Relaxed structures from a DFT study of interstitial O near the interface of amorphous Al2O3 on amorphous InGa3Zn2O8

They can include metastable forms and reference structures, such as a clean host or a free molecule. Learned potentials proposed many of the starting structures, and made any amorphous part.

A periodic cell (Al52Ga30In10O159Zn20), relaxed in r2SCAN:
271
Lattice="11 0 0 0 11 0 0 0 25.3497" pbc="T T T"
Ga 8.229 3.655 0.106
O 7.872 9.374 0.222
O 0.281 9.935 0.263
In 2.506 3.946 0.434
Zn 7.503 0.301 0.695
Zn 3.61 0.728 0.657
O 5.633 7.207 0.71
O 8.255 5.427 0.801
Ga 9.591 9.127 0.947
Ga 5.666 5.252 0.962
Ga 3.522 7.355 0.954
O 3.757 5.48 1.1
O 5.868 3.207 1.175
O 1.589 7.81 1.199
In 0.145 6.289 1.421
O 8.994 2.838 1.59
O 0.382 1.027 1.731
O 3.031 2.33 1.669
Zn 10.916 2.928 1.656
O 3.324 10.159 1.714
O 9.204 5.447 1.917
Zn 1.464 9.827 1.866
O 8.974 10.612 2.136
O 6.259 0.382 2.196
O 0.911 4.438 2.336
O 9.924 7.939 2.403
Ga 6.067 2.137 2.62
O 3.968 7.855 2.746
O 6.006 5.518 2.83
Ga 10.297 0.45 3.128
O 7.259 8.07 3.145
Zn 8.652 3.824 3.24
Zn 8.487 6.664 3.342
Ga 5.642 7.29 3.312
Ga 2.852 2.043 3.444
Ga 3.875 9.889 3.429
In 7.286 10.085 3.507
O 0.444 9.948 3.608
O 0.955 6.727 3.781
O 7.321 2.517 3.916
O 4.673 2.575 3.862
Zn 4.787 4.599 3.93
Ga 10.845 8.203 3.993
O 2.928 0.384 4.136
Ga 1.318 4.793 4.1
O 10.041 1.893 4.285
Zn 2.822 7.152 4.259
O 5.415 9.801 4.419
O 1.805 2.949 4.616
O 8.726 5.224 4.564
O 3.12 5.246 4.695
O 2.928 8.928 5.002
O 8.669 10.722 4.955
O 5.137 7.242 5.142
Ga 8.331 1.579 5.188
Zn 1.657 10.444 5.153
Ga 5.458 2.467 5.582
O 10.054 8.02 5.612
O 5.881 4.263 5.677
O 0.543 4.714 5.829
Zn 10.704 2.932 5.874
Ga 4.583 8.86 5.963
O 6.648 1.167 6.071
In 7.775 4.936 6.421
Zn 4.782 5.888 6.398
O 8.78 2.841 6.541
In 2.441 3.857 6.57
Zn 10.725 6.329 6.593
In 9.149 9.601 6.706
O 0.571 10.301 6.685
O 4.03 2.42 6.762
O 4.515 10.451 6.991
O 7.107 9.196 7.217
Ga 6.295 10.827 7.322
O 1.362 7.047 7.431
O 0.951 2.461 7.465
O 9.227 5.763 7.589
O 6.284 6.071 7.65
Ga 0.877 8.734 7.749
Zn 1.499 0.583 7.794
O 3.654 5.094 7.763
O 4.203 8.058 7.785
O 8.918 0.249 8.115
O 10.14 8.804 8.45
Ga 4.458 1.916 8.473
In 8.057 2.179 8.502
O 6.137 1.143 8.683
Zn 2.882 6.715 8.71
Ga 3.857 9.791 8.683
In 6.185 7.854 8.788
O 3.155 0.742 8.915
O 7.131 4.011 8.897
Ga 5.424 4.848 8.914
O 2.019 9.551 8.891
Ga 0.375 2.742 9.236
Zn 8.812 5.102 9.329
O 9.649 3.218 9.568
O 0.264 0.887 9.748
O 4.532 3.297 9.679
O 5.467 9.695 9.656
O 1.626 3.96 9.831
Ga 9.606 10.941 9.832
Ga 9.52 7.895 9.905
O 4.862 6.304 9.968
O 7.786 7.346 9.99
Zn 1.922 0.045 10.384
O 10.048 6.236 10.466
Zn 6.302 0.222 10.565
O 8.205 1.007 10.579
O 2.09 6.936 10.605
Ga 3.098 3.345 10.829
O 9.823 9.466 10.986
In 0.764 5.395 11.212
O 3.011 9.796 11.312
O 2.467 1.75 11.517
In 9.171 2.587 11.699
Zn 7.887 6.324 11.741
Ga 4.466 6.362 11.772
Ga 2.208 8.287 11.888
O 5.32 1.022 12.046
O 3.539 4.678 12.042
O 0.008 3.535 12.07
O 8.183 4.445 12.11
O 6.107 6.893 12.415
Zn 3.687 0.153 12.527
O 10.298 1.039 12.807
Ga 1.075 1.537 12.777
Ga 9.875 9.107 12.845
O 3.511 7.471 12.967
O 8.525 7.838 12.978
O 0.65 8.335 12.996
O 0.687 5.649 13.31
Ga 6.191 1.857 13.395
O 1.973 0.043 13.486
Ga 6.76 8.239 13.538
O 8.036 2.103 13.615
O 5.99 3.668 13.661
Al 0.167 4.064 13.848
Zn 4.109 4.122 13.766
Al 7.827 4.093 13.812
O 6.58 10.035 13.764
O 1.38 2.78 14.036
Al 0.732 7.075 14.283
O 9.726 10.019 14.438
Ga 9.456 0.932 14.578
O 9.539 4.023 14.575
O 7.508 5.607 14.775
Al 3.771 7.51 14.808
O 4.218 5.706 15.001
O 5.529 1.357 15.106
O 5.785 7.615 15.084
O 3.409 9.31 15.085
Al 2.036 10.471 15.129
O 2.122 6.831 15.279
O 10.36 7.284 15.332
Al 6.493 10.839 15.303
O 3.32 3.434 15.509
Al 5.891 5.79 15.613
Al 8.795 6.493 15.71
Al 1.513 2.511 15.811
Al 2.557 5.143 15.846
O 8.085 0.368 15.904
O 10.569 1.908 15.871
O 0.849 4.301 15.857
Al 9.98 8.996 15.948
O 2.33 0.951 16.035
O 0.713 9.656 16.032
O 8.295 8.215 16.078
Al 4.826 2.696 16.156
Al 9.853 3.57 16.367
O 5.858 4.125 16.469
O 5.776 9.804 16.509
Al 6.626 8.215 16.731
Al 4.11 9.362 16.735
O 8.158 2.87 16.939
O 9.044 5.186 16.914
O 4.115 7.648 17.012
O 6.74 6.372 17.167
Al 7.38 4.422 17.349
Al 8.043 1.21 17.467
O 4.386 1.94 17.646
O 2.655 5.306 17.594
O 2.952 10.198 17.64
O 1.63 2.578 17.759
Al 1.204 9.629 17.767
Al 2.761 1.026 17.905
Al 2.939 6.979 18.137
O 10.268 9.124 18.097
O 10.404 3.48 18.186
O 1.479 7.961 18.229
O 6.619 0.612 18.321
Al 1.278 4.347 18.33
O 9.446 0.824 18.474
Al 0.007 1.814 18.523
O 6.94 8.543 18.456
O 0.98 0.227 18.57
O 0.205 5.739 18.574
Al 7.338 6.841 18.92
Al 9.555 5.062 18.956
Al 10.838 7.44 18.955
O 7.607 4.772 19.071
O 9.081 6.867 19.086
Al 5.211 1.542 19.192
Al 9.541 10.255 19.337
Al 6.464 10.058 19.387
O 4.802 9.353 19.617
O 3.479 0.928 19.656
O 3.543 6.802 19.767
O 6.036 2.906 20.095
O 1.96 4.263 20.058
O 6.036 6.435 20.056
O 0.542 1.912 20.244
O 8.053 10.082 20.224
Al 1.066 0.164 20.47
Al 6.222 4.694 20.484
O 5.793 0.451 20.609
Al 4.989 7.831 20.608
O 2.169 9.746 20.567
O 9.884 4.701 20.688
O 0.269 7.492 20.679
Al 3.855 10.453 20.667
Al 3.026 5.502 20.814
O 10.523 10.329 20.768
Al 1.378 3.051 21.235
Al 6.633 1.813 21.446
O 4.45 4.594 21.365
Al 1.81 8.159 21.525
Al 0.146 5.828 21.565
O 6.34 8.584 21.568
O 3.677 8.255 21.848
O 8.314 2.324 21.917
O 1.909 6.275 21.93
Al 7.707 9.549 21.886
O 7.271 4.879 21.972
Al 8.923 4.165 22.104
O 2.762 2.425 22.188
O 1.094 0.393 22.268
O 0.558 4.028 22.416
O 3.999 10.932 22.479
Al 4.182 3.376 22.623
Al 10.713 10.169 22.588
O 9.192 9.039 22.732
O 7.201 0.087 22.838
O 5.67 2.43 22.805
O 9.918 6.025 22.831
Al 2.565 0.832 23.029
O 0.899 8.823 23.043
Al 8.533 1.341 23.408
Al 6.618 5.765 23.376
O 5.064 6.432 23.352
Al 4.294 7.954 23.443
Al 5.467 10.826 23.511
Al 9.338 7.46 23.596
O 10.031 0.486 23.851
O 9.306 3.704 23.872
O 7.636 7.106 23.989
Al 0.052 4.055 24.075
O 5.478 9.162 24.125
O 4.014 3.428 24.382
O 6.545 4.481 24.645
O 2.977 8.04 24.612
O 2.157 0.594 24.69
Al 5.693 2.646 24.717
O 7.579 1.897 24.822
Al 1.143 8.413 24.792
O 5.199 0.882 24.899
Al 6.672 8.197 25.037
O 0.55 2.653 25.061
O 0.911 5.226 25.073
O 10.334 7.704 25.063
Al 0.444 0.804 25.203

A periodic cell (Al52Ga30In10O159Zn20, charge +1, net moment 1 μB), relaxed in r2SCAN:
271
Lattice="11 0 0 0 11 0 0 0 25.3497" pbc="T T T"
O 7.868 9.374 0.209
Ga 8.348 3.954 0.321
O 0.294 9.921 0.273
In 2.516 3.905 0.46
Zn 7.567 0.32 0.673
Zn 3.614 0.673 0.709
O 5.587 7.212 0.678
Ga 9.595 9.099 0.928
Ga 5.534 5.243 0.964
Ga 3.461 7.362 1.015
O 5.814 3.193 1.205
O 3.684 5.481 1.153
O 8.986 5.502 1.153
O 1.541 7.752 1.196
In 0.027 6.21 1.277
O 8.992 2.839 1.64
O 3.013 2.283 1.685
Zn 10.935 2.874 1.744
O 3.308 10.072 1.712
O 0.371 0.994 1.792
Zn 1.444 9.72 1.914
O 8.994 10.561 2.117
O 6.285 0.35 2.16
O 0.836 4.463 2.311
O 9.881 7.808 2.324
Ga 6.047 2.088 2.62
O 6.013 5.522 2.79
Zn 8.323 6.403 2.79
O 3.95 7.809 2.793
O 7.268 8 3.075
Ga 10.279 0.37 3.185
Zn 8.718 3.64 3.347
Ga 5.639 7.293 3.367
Ga 3.861 9.839 3.444
Ga 2.84 2.004 3.468
In 7.296 10.016 3.456
O 0.385 9.833 3.606
O 0.951 6.711 3.837
O 4.66 2.536 3.865
Zn 4.794 4.574 3.911
O 7.28 2.431 3.953
Ga 10.718 8.073 3.966
O 2.872 0.324 4.11
Ga 1.288 4.805 4.079
O 10.003 1.884 4.274
O 8.72 5.238 4.321
Zn 2.792 7.131 4.33
O 5.433 9.744 4.382
O 1.766 2.942 4.578
O 3.12 5.213 4.673
O 8.695 10.679 4.904
O 2.964 8.904 5.039
Zn 1.621 10.343 5.138
Ga 8.312 1.508 5.23
O 5.186 7.213 5.183
Ga 5.501 2.438 5.567
O 5.909 4.252 5.62
O 10.031 7.984 5.633
O 0.527 4.696 5.815
Zn 10.697 2.913 5.882
Ga 4.636 8.846 5.982
O 6.657 1.12 6.116
In 7.804 4.992 6.236
Zn 4.793 5.846 6.417
O 8.756 2.855 6.51
In 2.442 3.848 6.536
Zn 10.749 6.317 6.599
O 4.051 2.425 6.728
In 9.125 9.562 6.691
O 0.545 10.285 6.679
O 4.542 10.441 6.989
O 7.088 9.149 7.19
O 0.955 2.447 7.439
O 1.357 7.044 7.436
Ga 6.318 10.797 7.412
O 9.202 5.721 7.504
O 3.634 5.08 7.749
O 6.312 5.999 7.651
Zn 1.496 0.569 7.764
O 4.218 8.037 7.791
Ga 0.858 8.727 7.754
O 8.841 0.235 8.085
Ga 4.439 1.911 8.444
In 8.04 2.211 8.495
O 10.12 8.818 8.46
O 6.125 1.172 8.701
Zn 2.88 6.694 8.704
Ga 3.859 9.778 8.668
In 6.184 7.814 8.773
O 3.144 0.729 8.884
Ga 5.451 4.821 8.948
O 2.022 9.53 8.879
O 7.131 3.993 9.086
Ga 0.373 2.728 9.211
Zn 8.78 5.119 9.272
O 9.656 3.215 9.541
O 5.505 9.714 9.601
O 0.249 0.863 9.703
O 4.502 3.287 9.656
O 1.612 3.95 9.82
Ga 9.586 10.929 9.793
Ga 9.51 7.892 9.915
O 4.861 6.293 9.961
O 7.782 7.316 9.982
Zn 1.909 0.026 10.353
O 10.057 6.219 10.399
Zn 6.301 0.242 10.563
O 8.208 1.004 10.564
O 2.091 6.917 10.604
Ga 3.082 3.337 10.812
O 9.805 9.464 10.98
In 0.746 5.383 11.198
O 3.01 9.784 11.291
O 2.453 1.736 11.491
In 9.154 2.594 11.673
Zn 7.856 6.304 11.736
Ga 4.449 6.35 11.759
Ga 2.192 8.282 11.871
O 3.538 4.661 12.034
O 5.322 1.016 12.057
O 0 3.524 12.061
O 8.191 4.447 12.138
O 6.086 6.881 12.426
Zn 3.674 0.16 12.492
Ga 1.058 1.533 12.747
O 10.285 1.036 12.79
Ga 9.859 9.1 12.832
O 3.491 7.459 12.953
O 8.51 7.827 12.971
O 0.639 8.326 12.994
O 0.679 5.636 13.309
Ga 6.194 1.833 13.415
O 1.965 0.037 13.459
Ga 6.75 8.227 13.545
O 8.037 2.088 13.622
O 5.996 3.646 13.693
Zn 4.121 4.099 13.747
Al 0.155 4.048 13.835
Al 7.826 4.084 13.829
O 6.567 10.019 13.794
O 1.362 2.756 14.029
Al 0.719 7.063 14.282
O 9.706 10.018 14.421
Ga 9.446 0.93 14.557
O 9.535 4.011 14.583
O 7.503 5.598 14.803
Al 3.758 7.484 14.77
O 4.209 5.688 14.99
O 5.534 1.343 15.133
O 5.761 7.607 15.101
O 3.382 9.279 15.081
Al 2.022 10.46 15.091
O 2.114 6.809 15.288
O 10.349 7.286 15.339
Al 6.493 10.825 15.331
O 3.321 3.402 15.487
Al 5.878 5.786 15.626
Al 8.784 6.499 15.732
Al 1.502 2.476 15.797
Al 2.55 5.096 15.811
O 8.09 0.361 15.917
O 10.559 1.889 15.879
O 0.841 4.272 15.852
Al 9.96 9.007 15.927
O 2.334 0.917 16.033
O 0.699 9.666 16.011
O 8.281 8.224 16.084
Al 4.83 2.694 16.16
Al 9.857 3.562 16.358
O 5.843 4.132 16.496
O 5.765 9.792 16.546
Al 4.092 9.338 16.712
Al 6.622 8.198 16.757
O 9.056 5.183 16.932
O 8.155 2.895 16.962
O 4.109 7.639 17.067
O 6.744 6.375 17.186
Al 7.366 4.45 17.371
Al 8.058 1.23 17.46
O 2.648 5.245 17.561
O 4.388 1.959 17.668
O 1.628 2.546 17.747
Al 1.2 9.644 17.732
O 2.983 10.183 17.678
Al 2.776 1.021 17.898
Al 2.839 6.931 18.042
O 10.26 9.157 18.108
O 10.427 3.485 18.182
O 1.442 7.973 18.169
O 6.623 0.647 18.312
Al 1.265 4.311 18.315
O 9.447 0.843 18.488
Al 0.016 1.805 18.515
O 6.934 8.549 18.49
O 0.985 0.206 18.575
O 0.25 5.75 18.586
Al 9.575 5.086 18.887
Al 10.831 7.464 18.918
Al 7.335 6.842 18.998
O 9.1 6.881 18.976
O 7.586 4.821 19.105
Al 5.221 1.599 19.219
Al 6.478 10.114 19.324
Al 9.562 10.284 19.351
O 3.455 0.954 19.671
O 3.344 6.754 19.718
O 4.901 9.307 19.803
O 5.884 6.396 20
O 1.928 4.191 20.058
O 0.542 1.88 20.235
O 6.076 2.889 20.179
O 8.036 10.148 20.235
Al 4.719 7.668 20.429
Al 1.103 0.143 20.458
Al 6.206 4.676 20.524
O 5.747 0.456 20.581
O 9.867 4.775 20.63
O 2.235 9.73 20.602
O 0.246 7.536 20.662
Al 3.906 10.526 20.686
Al 2.947 5.43 20.81
O 10.532 10.341 20.804
O 7.797 7.649 21.117
Al 1.358 2.995 21.259
O 4.414 4.601 21.373
Al 0.088 5.874 21.496
Al 1.799 8.154 21.528
Al 6.686 1.733 21.563
O 6.721 8.31 21.605
O 1.833 6.225 21.921
O 3.713 8.088 21.861
Al 7.891 9.733 21.941
O 8.375 2.389 21.98
O 7.28 4.901 22.015
Al 8.981 4.249 22.085
O 1.142 0.435 22.254
O 2.764 2.485 22.282
O 0.397 3.915 22.387
O 3.997 10.927 22.494
Al 10.783 10.255 22.642
O 7.056 0.097 22.73
Al 4.22 3.419 22.687
O 9.856 6.01 22.794
O 5.71 2.478 22.865
O 9.27 9.171 22.862
O 0.947 8.855 23.04
Al 2.591 0.856 23.065
O 5.109 6.332 23.41
Al 6.694 5.751 23.46
Al 4.284 7.827 23.484
Al 5.449 10.801 23.535
Al 8.834 1.829 23.615
Al 9.357 7.496 23.567
O 10.122 0.629 23.917
O 9.334 3.65 23.974
O 7.679 7.125 24.027
O 5.519 9.081 23.983
Al 0.121 3.998 24.09
O 4.117 3.494 24.452
O 2.98 8.015 24.632
O 2.178 0.579 24.714
Al 5.767 2.58 24.779
Al 1.153 8.407 24.793
O 5.185 0.841 24.919
O 7.589 1.927 24.873
O 6.737 4.608 24.855
O 0.987 5.214 24.987
O 10.376 7.71 24.997
Al 6.667 8.2 25.049
O 0.609 2.649 25.134
Al 0.489 0.79 25.285

A periodic cell (Al52Ga30In10O159Zn20, charge +1, net moment 1 μB), relaxed in r2SCAN:
271
Lattice="11 0 0 0 11 0 0 0 25.3497" pbc="T T T"
O 7.871 9.338 0.237
O 0.315 9.997 0.265
In 2.461 3.929 0.356
Zn 7.378 0.222 0.656
Zn 3.611 0.779 0.665
O 5.671 7.158 0.746
O 8.246 5.61 0.817
Ga 5.587 5.205 0.955
Ga 3.523 7.359 0.961
Ga 9.609 9.165 0.982
O 3.708 5.472 1.086
O 5.819 3.176 1.152
O 1.628 7.883 1.233
In 0.209 6.362 1.504
Zn 10.869 3.017 1.615
O 8.937 3.16 1.591
O 0.293 1.129 1.675
O 2.986 2.373 1.667
O 3.359 10.205 1.713
Zn 1.5 9.896 1.845
O 9.03 5.749 1.882
O 8.967 10.628 2.142
O 6.234 0.381 2.209
O 0.767 4.51 2.421
O 9.981 7.97 2.451
Ga 6.05 2.139 2.618
O 4.023 7.872 2.723
O 6.01 5.448 2.808
Ga 10.297 0.489 3.107
Zn 8.455 4.011 3.241
Ga 5.699 7.247 3.236
O 7.292 8.09 3.181
Ga 2.841 2.079 3.445
Ga 3.9 9.915 3.429
In 7.283 10.11 3.527
O 0.49 10.032 3.594
O 1.027 6.783 3.818
O 7.339 2.533 3.871
O 4.67 2.58 3.86
Zn 4.778 4.601 3.95
Zn 8.626 6.959 3.854
Ga 10.974 8.287 3.996
O 2.949 0.419 4.128
Ga 1.309 4.822 4.144
O 10.046 1.898 4.279
Zn 2.915 7.157 4.263
O 5.423 9.84 4.445
O 1.793 2.966 4.626
O 8.686 5.255 4.626
O 3.12 5.24 4.713
O 2.939 8.958 4.973
O 8.667 10.741 4.964
O 5.123 7.237 5.088
Ga 8.338 1.604 5.164
Zn 1.701 10.503 5.176
O 9.879 7.961 5.436
Ga 5.426 2.464 5.593
O 5.875 4.253 5.68
Zn 10.717 2.915 5.857
O 0.529 4.716 5.858
Ga 4.594 8.864 5.949
O 6.646 1.183 6.043
Zn 4.772 5.903 6.38
O 8.789 2.834 6.538
In 7.743 4.888 6.513
In 2.427 3.847 6.598
Zn 10.707 6.329 6.61
O 0.545 10.254 6.644
In 9.14 9.595 6.689
O 4.013 2.414 6.774
O 4.501 10.461 6.982
O 7.091 9.201 7.192
Ga 6.283 10.835 7.284
O 1.373 7.049 7.361
O 0.942 2.432 7.463
O 9.211 5.793 7.604
O 6.257 6.095 7.641
Ga 0.889 8.719 7.745
Zn 1.452 0.543 7.823
O 3.653 5.097 7.757
O 4.186 8.068 7.768
O 8.942 0.224 8.127
O 10.13 8.708 8.367
Ga 4.46 1.911 8.481
In 8.062 2.152 8.491
O 6.141 1.132 8.666
Zn 2.884 6.715 8.696
Ga 3.85 9.807 8.675
O 7.129 4.011 8.783
In 6.172 7.864 8.789
O 3.157 0.745 8.926
Ga 5.405 4.855 8.895
O 1.998 9.591 8.863
Ga 0.371 2.74 9.236
Zn 8.827 5.086 9.338
O 9.639 3.209 9.558
O 4.545 3.299 9.68
O 5.452 9.691 9.655
O 0.266 0.886 9.751
O 1.631 3.956 9.813
Ga 9.509 7.876 9.867
Ga 9.601 10.956 9.856
O 4.854 6.305 9.963
O 7.776 7.341 9.98
Zn 1.936 0.071 10.405
O 10.04 6.23 10.47
Zn 6.289 0.213 10.56
O 8.193 1.009 10.579
O 2.064 6.95 10.565
Ga 3.101 3.343 10.824
O 9.836 9.447 10.944
In 0.769 5.395 11.198
O 3.01 9.789 11.299
O 2.469 1.756 11.527
In 9.165 2.583 11.7
Zn 7.892 6.322 11.735
Ga 4.476 6.351 11.772
Ga 2.207 8.279 11.871
O 5.314 1.009 12.044
O 0.004 3.534 12.044
O 3.532 4.678 12.036
O 8.171 4.436 12.099
O 6.111 6.883 12.413
Zn 3.693 0.125 12.54
O 10.298 1.04 12.795
Ga 1.078 1.529 12.783
Ga 9.878 9.092 12.812
O 3.503 7.458 12.954
O 8.521 7.838 12.958
O 0.649 8.321 12.977
O 0.695 5.633 13.298
Ga 6.184 1.847 13.392
O 1.968 0.03 13.484
Ga 6.758 8.233 13.532
O 8.032 2.095 13.613
O 5.983 3.659 13.656
Al 0.148 4.054 13.815
Zn 4.101 4.114 13.761
Al 7.819 4.085 13.806
O 6.571 10.027 13.762
O 1.36 2.781 14.04
Al 0.732 7.061 14.265
O 9.723 10.013 14.401
Ga 9.45 0.927 14.569
O 9.537 4.019 14.565
O 7.504 5.594 14.775
Al 3.764 7.495 14.802
O 4.215 5.694 14.998
O 5.527 1.348 15.104
O 5.786 7.604 15.08
O 3.393 9.296 15.074
Al 2.017 10.454 15.13
O 2.115 6.814 15.272
O 10.352 7.271 15.303
Al 6.49 10.831 15.302
O 3.31 3.422 15.505
Al 5.888 5.777 15.613
Al 8.796 6.476 15.705
Al 1.495 2.496 15.815
Al 2.549 5.127 15.846
O 8.089 0.346 15.902
O 10.562 1.896 15.868
O 0.835 4.283 15.899
Al 9.968 8.983 15.895
O 2.313 0.934 16.033
O 0.688 9.643 16.037
O 8.296 8.205 16.069
Al 4.819 2.687 16.153
Al 9.868 3.568 16.367
O 5.857 4.112 16.473
O 5.767 9.797 16.507
Al 6.622 8.206 16.718
Al 4.099 9.352 16.72
O 8.167 2.856 16.928
O 9.053 5.178 16.915
O 4.113 7.638 16.995
O 6.747 6.36 17.166
Al 7.391 4.404 17.34
Al 8.053 1.197 17.462
O 4.374 1.916 17.637
O 2.652 5.297 17.591
O 2.937 10.172 17.637
O 1.618 2.555 17.765
Al 1.181 9.604 17.777
Al 2.746 1.001 17.9
Al 2.943 6.97 18.127
O 10.393 3.467 18.213
O 1.477 7.936 18.239
O 10.281 9.104 18.153
O 6.625 0.602 18.324
Al 1.278 4.331 18.321
O 6.95 8.537 18.441
O 9.442 0.81 18.492
Al 0.005 1.801 18.542
O 0.98 0.211 18.585
O 0.207 5.713 18.64
Al 7.344 6.838 18.906
Al 9.553 5.043 18.99
Al 10.838 7.428 18.986
O 7.614 4.729 19.072
O 9.079 6.844 19.108
Al 5.198 1.518 19.175
Al 6.474 10.047 19.364
Al 9.542 10.242 19.36
O 4.826 9.33 19.633
O 3.478 0.899 19.653
O 3.573 6.79 19.745
O 1.994 4.234 20.038
O 6.053 6.415 20.042
O 6.019 2.879 20.091
O 8.045 10.047 20.241
O 0.545 1.902 20.264
Al 1.077 0.149 20.478
Al 6.214 4.675 20.453
O 5.779 0.42 20.609
Al 5.002 7.804 20.604
O 2.179 9.723 20.584
O 0.26 7.479 20.716
Al 3.866 10.43 20.671
O 9.84 4.718 20.767
Al 3.047 5.486 20.777
O 10.524 10.331 20.79
Al 1.417 3.038 21.231
Al 6.589 1.78 21.428
O 4.472 4.595 21.357
Al 1.826 8.14 21.541
Al 0.194 5.809 21.586
O 6.355 8.496 21.612
O 8.291 2.209 21.902
O 1.96 6.272 21.903
O 3.704 8.222 21.857
Al 7.717 9.474 21.891
Al 8.838 3.968 22.022
O 7.26 4.816 21.957
O 2.807 2.406 22.164
O 1.118 0.377 22.279
O 0.639 4.049 22.402
O 4.006 10.9 22.5
Al 4.203 3.377 22.61
Al 10.738 10.157 22.595
O 9.217 9.007 22.742
O 5.686 2.417 22.813
O 7.188 10.996 22.869
Al 2.585 0.837 23.026
O 10.233 6.055 23.054
O 0.918 8.819 23.066
Al 8.493 1.212 23.4
Al 6.664 5.734 23.363
O 5.105 6.383 23.425
Al 4.309 7.898 23.45
Al 5.461 10.748 23.528
Al 9.428 7.464 23.645
O 10.037 0.476 23.835
O 9.27 3.794 23.791
Al 10.996 4.329 24
O 7.713 7.047 23.995
O 5.489 9.097 24.154
O 4.039 3.429 24.373
O 2.99 8.02 24.615
O 2.158 0.722 24.697
Al 5.691 2.607 24.711
O 6.601 4.462 24.669
O 7.618 1.869 24.822
Al 1.163 8.443 24.817
O 5.236 0.835 24.911
O 0.473 2.795 25.011
Al 6.701 8.131 25.042
O 0.934 5.319 25.142
O 10.35 7.76 25.143
Al 0.424 0.901 25.168
Ga 8.228 3.659 25.34
